Relaxed surfaces of NbPS (Immm)

Miller indices refer to the conventional cell with roughly a = 3.5 Å, b = 11.9 Å, c = 4.7 Å. A slab's termination, or an adsorbate's site, needn't be the most stable one. Unless it was free, the lattice is the bulk crystal's, which may come from another functional.

A (010) slab (4 Nb, 4 P and 4 S atoms), relaxed in RPBE:
12
Lattice="3.4964 0 0 0 4.7551 0 0 0 27.6924" pbc="T T F"
S 0 2.378 7.676
Nb 1.748 2.378 9.364
P 0 1.101 10.839
P 0 3.654 10.839
Nb 1.748 2.378 12.376
S 1.748 0 13.407
S 0 2.378 14.285
Nb 0 0 15.316
P 1.748 1.276 16.853
P 1.748 3.479 16.853
Nb 0 0 18.329
S 1.748 0 20.016

A (010) slab with S added as an adsorbate (8 Nb, 8 P and 9 S atoms), relaxed in RPBE with the first 20 atoms held:
25
Lattice="3.4964 4.7551 0 -3.4964 4.7551 0 0 0 27.6924" pbc="T T F"
S 0 2.378 6.426
S 0 7.133 6.426
Nb -1.748 2.378 8.114
Nb 1.748 2.378 8.114
P 0 1.101 9.589
P 0 3.654 9.589
P 0 5.856 9.589
P 0 8.409 9.589
Nb -1.748 2.378 11.126
Nb 1.748 2.378 11.126
S -1.748 4.755 12.157
S 1.748 4.755 12.157
S 0 2.378 13.035
S 0 7.133 13.035
Nb 0 0 14.066
Nb 0 4.755 14.066
P -1.748 3.479 15.603
P 1.748 3.479 15.603
P -1.748 6.031 15.603
P 1.748 6.031 15.603
Nb -0.013 4.904 17.186
Nb -0.013 9.361 17.186
S -0.019 7.133 18.049
S -1.735 4.703 18.892
S 1.761 4.807 18.892

A (010) slab with S added as an adsorbate (8 Nb, 8 P and 9 S atoms), relaxed in RPBE with the first 20 atoms held:
25
Lattice="3.4964 4.7551 0 -3.4964 4.7551 0 0 0 27.6924" pbc="T T F"
S 0 2.378 6.426
S 0 7.133 6.426
Nb -1.748 2.378 8.114
Nb 1.748 2.378 8.114
P 0 1.101 9.589
P 0 3.654 9.589
P 0 5.856 9.589
P 0 8.409 9.589
Nb -1.748 2.378 11.126
Nb 1.748 2.378 11.126
S -1.748 4.755 12.157
S 1.748 4.755 12.157
S 0 2.378 13.035
S 0 7.133 13.035
Nb 0 0 14.066
Nb 0 4.755 14.066
P -1.748 3.479 15.603
P 1.748 3.479 15.603
P -1.748 6.031 15.603
P 1.748 6.031 15.603
Nb 0.106 4.755 17.123
Nb 3.391 4.755 17.123
S -1.748 4.755 18.776
S 1.748 3.715 18.855
S 1.748 5.795 18.854
